Relaxed structures: amorphous Ge22Sb19S59

A learned potential made each cell by melting and quenching, and set its density. DFT then relaxed only the atoms.

A cell of the glass (Ge18S48Sb16), relaxed in r2SCAN-D3:
82
Lattice="13.1748 0 0 0 13.1748 0 0 0 13.1748" pbc="T T T"
Sb 6.169 8.683 0.02
S 4.19 1.303 0.458
S 3.781 8.67 0.584
Ge 10.5 11.31 0.624
Ge 9.77 7.65 0.787
S 6.662 11.809 0.816
Sb 3.138 11.018 0.992
Ge 6.217 0.782 1.139
S 11.913 7.205 1.243
S 9.753 0.28 1.288
Ge 12.861 12.217 1.321
S 1.153 1.898 1.521
S 8.465 6.004 1.544
S 0.902 10.093 1.52
S 9.167 9.612 1.598
Sb 1.955 4.257 2.27
S 4.372 4.717 2.285
S 11.638 4.066 2.937
Ge 8.528 2.871 3.035
Ge 11.746 6.231 3.249
S 6.454 1.433 3.29
Ge 10.212 13.126 3.44
S 12.296 12.445 3.596
Ge 8.272 6.423 3.727
S 5.455 11.249 3.93
S 8.784 11.514 3.98
S 0.651 6.652 4.057
S 6.855 8.047 4.16
S 1.856 3.305 4.548
Ge 4.911 4.386 4.545
S 3.397 8.597 4.491
Ge 12.552 2.671 4.629
S 7.453 4.503 4.599
S 10.223 7.123 4.615
S 9.624 1.664 4.767
Ge 0.977 8.989 4.97
Sb 7.028 12.8 5.058
Ge 4.021 10.575 5.464
Sb 5.155 7.089 5.665
S 2.197 11.838 5.681
Ge 1.386 5.274 5.926
S 12.365 4.379 6.442
S 11.862 10.951 6.4
S 4.444 1.119 6.678
S 8.307 9.858 6.809
S 1.083 8.249 7.177
Sb 9.731 11.764 7.378
S 4.779 10.54 7.525
S 0.55 1.099 7.656
Ge 12.645 9.573 7.919
Sb 3.213 12.483 7.863
Ge 12.956 3.095 8.229
S 5.507 4.225 8.254
Sb 7.991 4.223 8.292
S 7.731 1.583 8.351
Ge 5.584 1.999 8.38
S 7.681 6.927 8.857
S 11.176 8.27 8.864
S 10.913 2.89 9.042
Ge 12.332 12.934 9.038
Sb 9.039 9.551 9.118
S 1.358 4.217 9.293
S 0.625 10.994 9.296
S 4.649 1.192 10.252
Sb 0.042 6.03 10.457
S 8.151 4.133 10.798
Sb 2.242 7.833 10.842
Ge 7.773 6.339 10.951
S 6.182 9.946 11.057
S 12.761 0.545 11.377
Sb 10.699 1.993 11.368
Sb 7.27 12.072 11.606
S 9.584 7.461 11.739
S 9.734 11.533 11.675
Sb 0.533 10.057 11.816
S 2.419 11.638 11.904
Sb 5.258 2.859 11.996
S 5.859 6.519 12.059
Sb 0.959 2.508 12.354
S 1.525 6.051 12.404
S 11.971 3.681 12.564
S 7.407 2.101 12.992

A cell of the glass (Ge18S49Sb16), relaxed in r2SCAN-D3:
83
Lattice="13.2275 0 0 0 13.2275 0 0 0 13.2275" pbc="T T T"
S 0.365 5.379 0.189
Ge 12.862 1.039 0.507
Sb 6.093 10.705 0.527
S 9.112 7.983 0.556
Sb 2.034 11.602 0.68
S 10.231 11.487 0.886
S 11.35 2.501 1.286
Ge 12.499 4.314 1.841
S 4.658 7.347 1.794
Ge 9.871 9.525 1.861
S 0.152 12.802 2.102
S 5.05 0.726 2.289
S 1.088 7.506 2.388
S 10.94 5.721 2.508
Sb 2.92 5.775 2.626
Sb 3.14 2.181 2.93
S 5.212 10.443 2.934
Sb 2.71 10.198 3.164
Sb 8.111 0.76 3.319
S 11.64 9.27 3.259
S 8.279 10.086 3.263
Ge 12.382 7.18 3.408
S 6.109 4.325 3.472
S 0.716 4.04 3.56
S 10.327 0.027 3.925
Ge 1.095 0.654 4.08
Sb 5.712 12.537 4.28
S 2.597 12.119 4.603
S 6.818 7.529 4.851
S 3.353 6.318 5.004
Ge 5.509 5.782 5.053
S 3.883 2.043 5.271
Ge 5.897 2.975 5.272
S 11.223 2.989 5.409
Sb 9.328 9.632 5.431
Ge 12.765 4.503 5.48
S 12.622 11.484 5.457
S 7.558 1.598 5.645
S 12.495 6.727 5.593
Ge 10.445 12.038 5.795
S 7.284 10.715 6.43
Sb 5.742 8.819 6.612
S 5.962 4.55 6.861
S 0.913 3.95 7.169
S 1.953 0.163 7.34
Ge 0.339 11.818 7.412
Ge 11.571 2.612 7.743
Ge 10.37 0.279 7.839
S 1.39 9.889 7.798
S 10.136 4.423 8.132
S 7.011 7.591 8.349
Sb 1.469 5.925 8.56
Sb 3.44 10.943 8.611
S 12.051 12.309 8.915
Sb 8.942 10.588 9.304
S 4.518 1.46 9.352
S 8.781 12.968 9.394
S 12.653 6.772 9.531
S 3.78 8.635 9.61
Sb 2.119 1.023 9.667
Ge 11.088 5.195 9.921
Ge 5.949 8.48 10.082
Sb 5.137 3.733 10.171
S 7.527 3.209 10.278
S 2.195 4.527 10.53
S 6.767 10.521 10.52
S 2.454 12.003 10.588
S 11.891 3.267 10.867
S 10.862 9.792 10.974
S 9.628 6.277 11.155
S 6.122 7.105 11.811
S 12.097 0.02 11.913
Ge 0.545 3.808 11.865
Ge 10.994 7.663 12.427
Ge 11.747 11.123 12.548
S 4.917 3.45 12.641
Sb 7.373 3.086 12.719
Sb 3.866 7.457 12.731
S 3.99 9.958 12.756
S 7.476 0.646 12.962
S 1.485 2.075 12.995
Ge 5.233 0.105 13.114
S 0.359 9.97 13.097

A cell of the glass (Ge17S46Sb14), relaxed in r2SCAN-D3:
77
Lattice="12.8929 0 0 0 12.8929 0 0 0 12.8929" pbc="T T T"
Sb 4.704 4.371 0.307
S 3.603 2.21 0.508
Sb 6.278 12.843 0.765
Ge 4.91 9.843 0.896
S 7.004 10.455 0.851
S 10.585 10.686 0.949
S 0.24 3.433 0.981
S 4.581 7.643 0.987
S 1.614 12.853 1.091
Sb 9.153 2.06 1.575
S 1.045 9.409 1.628
S 7.146 3.477 1.806
Ge 11.764 9.423 2.284
Ge 0.577 6.428 2.404
Ge 1.952 11.208 2.537
Sb 1.325 1.943 2.631
S 11.34 7.293 2.703
S 4.156 10.898 2.752
S 8.682 0.166 3.138
S 11.894 1.089 3.122
Ge 4.459 7.087 3.143
S 4.275 4.883 3.303
Ge 6.562 4.221 3.976
S 6.248 7.864 4.203
S 2.727 7.963 4.221
S 0.442 5.052 4.334
S 11.282 10.259 4.302
S 5.798 1.868 4.376
Ge 12.198 12.255 4.497
S 1.54 11.885 4.619
Ge 7.885 1.086 4.976
Ge 1.885 6.239 5.528
S 2.688 2.691 5.913
Sb 5.135 9.302 5.857
Ge 11.397 2.311 6.04
S 8.944 2.711 5.991
Sb 4.35 0.96 6.263
S 7.398 12.246 6.281
S 11.325 12.866 6.421
Ge 8.107 6.617 6.512
Sb 3.859 4.751 6.627
S 0.653 7.692 6.737
S 10.213 7.252 7.097
S 7.345 8.998 7.072
S 10.797 5.29 7.341
S 4.206 7.748 7.556
Ge 2.164 8.604 8.11
S 2.42 10.779 8.115
S 5.462 1.991 8.16
Sb 7.449 0.534 8.466
Ge 12.074 2.107 8.651
S 6.927 5.966 8.706
S 1.213 0.992 8.764
S 2.731 4.535 8.785
Sb 0.104 11.707 8.895
Sb 6.692 8.413 9.442
S 6.314 11.484 9.537
Ge 10.555 5.011 9.579
S 9.038 8.915 9.857
S 10.959 0.597 9.968
S 9.052 3.423 10.115
S 12.49 3.959 10.061
S 1.755 7.851 10.14
Sb 3.623 6.262 10.267
Ge 7.451 4.843 10.619
Ge 9.885 7.105 10.853
S 5.676 3.626 10.993
Sb 4.692 12.497 11.178
S 0.486 11.275 11.394
Ge 11.044 10.186 11.612
Sb 1.487 2.655 11.833
S 11.646 7.877 11.871
S 3.811 10.342 11.926
S 8.134 6.334 12.121
Sb 12.257 0.485 12.179
S 2.564 5.393 12.277
S 8.294 0.774 12.56

A cell of the glass (Ge18S48Sb16), relaxed in r2SCAN-D3:
82
Lattice="13.1748 0 0 0 13.1748 0 0 0 13.1748" pbc="T T T"
S 13.011 4.228 0.109
S 8.678 7.59 0.413
Sb 4.519 12.39 0.395
Ge 4.16 8.897 0.737
S 6.161 10.509 0.752
S 9.563 12.019 1.131
S 6.01 1.012 1.239
Ge 6.922 6.758 1.448
Sb 10.303 1.203 1.678
S 12.61 0.4 1.855
S 7.346 4.615 1.911
S 2.753 4.36 2.202
Ge 7.518 11.617 2.547
Sb 0.945 5.938 2.715
S 10.834 4.222 2.899
S 2.11 10.947 2.968
S 8.937 9.861 3.243
S 6.056 7.604 3.36
S 2.652 7.502 3.506
Ge 8.82 4.769 3.572
S 12.376 8.808 3.648
Ge 12.438 0.775 4.053
Ge 1.327 9.213 4.094
Sb 4.289 11.165 4.109
S 10.178 0.968 4.158
Ge 7.841 8.404 4.401
S 0.342 2.613 4.497
Ge 5.613 3.123 4.688
S 9.335 6.712 4.651
S 8.059 3.367 5.166
Ge 11.678 3.873 5.161
S 0.195 5.646 5.187
S 3.422 13.045 5.333
S 13.009 12.383 5.5
Ge 12.004 7.54 5.581
Sb 10.655 11.652 5.752
S 6.939 12.412 5.807
Ge 5.296 0.918 6.163
Sb 3.949 8.93 6.186
S 1.521 9.413 6.309
S 5.082 4.55 6.417
S 7.31 8.732 6.554
Ge 7.323 4.99 6.883
S 2.595 2.58 7.272
Ge 6.657 10.792 7.277
S 10.067 0.128 7.546
S 11 10.007 7.652
S 4.578 10.533 7.986
Sb 0.329 2.082 8.053
S 10.253 5.393 8.273
S 7.461 3.035 8.496
Sb 4.07 1.137 8.619
Ge 9.892 11.505 8.803
S 7.725 11.077 9.248
Sb 5.156 3.69 9.391
S 0.825 0.17 9.498
Sb 9.798 3.246 9.495
Sb 0.182 5.985 9.468
S 2.562 6.62 9.945
S 7.025 6.579 9.942
S 0.354 3.59 10.044
Ge 9.213 6.326 10.014
S 0.388 9.389 9.968
S 9.85 8.344 10.598
S 10.795 11.988 10.85
Ge 2.051 8.406 11.132
S 5.367 12.894 11.317
S 9.601 4.656 11.495
Sb 7.415 8.436 11.595
S 3.831 9.604 11.614
S 8.595 1.196 11.743
Sb 0.266 0.883 11.803
S 5.743 3.464 11.828
Sb 12.373 10.207 11.99
Ge 8.593 12.018 12.099
Ge 6.44 1.442 12.252
Sb 12.295 6.33 12.253
S 0.924 11.799 12.608
S 2.417 1.653 12.721
Sb 2.282 4.116 12.939
S 5.338 6.96 13.097
S 1.045 7.781 13.075

A cell of the glass (Ge18S49Sb16), relaxed in r2SCAN-D3:
83
Lattice="13.2275 0 0 0 13.2275 0 0 0 13.2275" pbc="T T T"
S 13.084 3.013 0.122
Sb 8.773 10.065 0.308
S 10.595 11.779 0.331
Sb 4.047 8.892 0.502
Sb 0.528 10.962 0.474
S 6.864 11.577 0.64
S 3.199 4.661 0.686
S 7.189 4.85 0.769
Sb 2.002 2.326 1.077
S 9.823 2.511 1.725
S 1.994 7.975 1.67
S 5.476 1.545 1.815
Sb 11.865 3.879 2.125
S 0.987 12.668 2.241
S 11.922 8.383 2.599
S 8.487 9.968 2.758
Ge 7.101 0.301 2.973
Sb 11.978 0.225 3.089
Ge 6.952 5.934 3.126
Ge 9.863 8.429 3.518
S 5.343 11.994 3.53
S 9.192 6.314 3.577
Ge 4.269 0.963 3.661
S 12.964 2.404 3.763
Ge 12.507 8.483 4.756
S 9.666 1.302 5.077
Ge 10.18 3.507 5.087
S 1.163 9.61 5.115
S 6.258 1.691 5.18
Sb 7.322 3.97 5.308
S 3.151 6.95 5.263
S 11.911 12.403 5.332
S 6.202 8.73 5.372
S 12.816 6.377 5.475
S 10.532 9.083 5.574
Ge 5.756 11.092 5.744
Ge 0.557 11.532 6.043
S 2.311 12.903 6.122
S 7.947 11.842 6.208
Sb 4.703 4.368 6.521
Ge 1.482 6.332 6.637
Ge 4.589 7.964 6.681
S 1.453 4.085 6.795
Ge 6.495 0.041 7.237
Ge 10.3 1.01 7.308
S 11.118 3.409 7.34
S 8.835 6.194 7.535
S 3.993 9.803 7.73
S 5.043 6.274 8.096
S 8.114 1.798 8.29
S 0.267 11.329 8.289
Ge 1.847 12.927 8.317
S 4.413 2.722 8.448
S 1.5 7.319 8.588
Ge 2.252 3.246 8.706
Ge 12.511 7.98 8.785
S 0.831 1.545 9.002
Sb 9.65 4.457 9.036
Sb 7.583 7.624 9.12
S 3.563 12.444 9.602
S 11.647 5.767 9.925
Sb 3.122 10.018 10.051
S 9.493 8.814 10.246
S 7.937 12.061 10.286
Ge 8.519 0.983 10.36
S 2.018 4.552 10.474
S 7.332 5.871 10.826
S 10.668 1.225 10.857
S 5.409 9.836 11.107
S 12.774 8.527 11.181
Sb 11.208 11.995 11.173
Ge 10.849 7.396 11.285
Sb 4.016 3.718 11.691
Sb 5.911 12.211 11.736
S 3.437 7.395 11.826
S 0.288 12.499 11.769
S 7.327 1.988 11.954
S 3.028 1.536 12.218
Sb 9.049 3.591 12.873
Ge 7.629 6.928 12.901
Sb 1.519 6.462 13.059
S 2.964 11.024 13.132
S 10.089 6.721 13.224

A cell of the glass (Ge18S47Sb14), relaxed in r2SCAN-D3:
79
Lattice="12.9986 0 0 0 12.9986 0 0 0 12.9986" pbc="T T T"
S 8.289 3.394 0.288
S 4.472 3.552 0.43
Ge 6.444 4.627 0.443
Sb 4.555 7.555 1.034
S 5.911 9.611 1.02
Ge 1.68 11.689 1.131
S 3.814 12.352 1.317
S 8.936 7.342 1.598
S 0.42 0.518 1.668
Sb 11.088 10.402 1.884
Ge 12.293 7.249 2.042
Ge 7.668 9.059 2.288
Ge 12.975 4.138 2.553
S 6.327 5.102 2.613
S 1.632 10.1 2.648
S 8.783 10.936 2.586
S 1.312 6.227 2.947
S 10.301 1.256 3.019
Sb 2.604 1.792 3.099
Sb 6.45 2.204 3.277
Sb 3.744 11.225 3.543
S 11.693 8.792 3.642
Sb 12.085 12.622 3.568
Sb 8.269 6.291 3.722
S 11.064 4.953 3.76
S 6.244 12.822 4.01
S 6.863 8.256 4.205
S 0.912 2.984 4.344
S 4.498 2.794 4.736
S 2.474 12.978 4.723
Ge 4.404 5.187 4.802
Ge 9.666 1.636 5.118
S 7.886 2.994 5.139
Ge 1.973 5.844 5.131
S 2.674 7.98 5.704
Ge 11.398 4.548 5.92
S 9.098 12.751 6.128
Sb 9.85 9.273 6.192
Sb 6.676 0.152 6.428
S 11.252 2.38 6.476
S 6.131 10.72 6.618
S 0.282 5.489 6.658
S 5.266 5.312 6.978
Sb 12.501 8.577 6.956
S 9.856 5.548 7.237
S 11.431 10.791 7.204
Ge 2.497 11.406 7.503
S 2.559 2.794 7.685
Sb 3.947 7.797 7.821
S 8.386 8.425 8.132
Ge 3.883 4.381 8.468
Ge 7.123 10.221 8.524
S 0.886 12.839 8.556
S 4.247 12.607 8.722
Ge 2.61 1.044 9.093
Ge 11.159 5.856 9.073
S 2.696 6.124 9.145
S 2.388 9.524 9.093
S 12.081 7.822 9.274
S 8.227 11.932 9.332
S 12.368 3.985 9.359
S 5.502 3.599 9.807
S 8.891 2.474 9.869
S 5.904 9.324 10.192
Ge 8.054 7.794 10.663
Ge 3.686 10.48 10.819
Sb 10.813 3.402 11.15
S 10.088 5.759 11.052
S 2.542 1.726 11.251
Ge 4.592 2.489 11.475
Sb 7.819 11.249 11.711
S 6.025 0.812 11.821
Ge 8.073 1.688 11.771
S 9.364 9.364 11.778
S 3.108 8.213 12.135
S 0.888 11.009 12.17
S 6.039 6.476 12.302
S 9.387 0.078 12.521
Sb 0.654 8.586 12.516
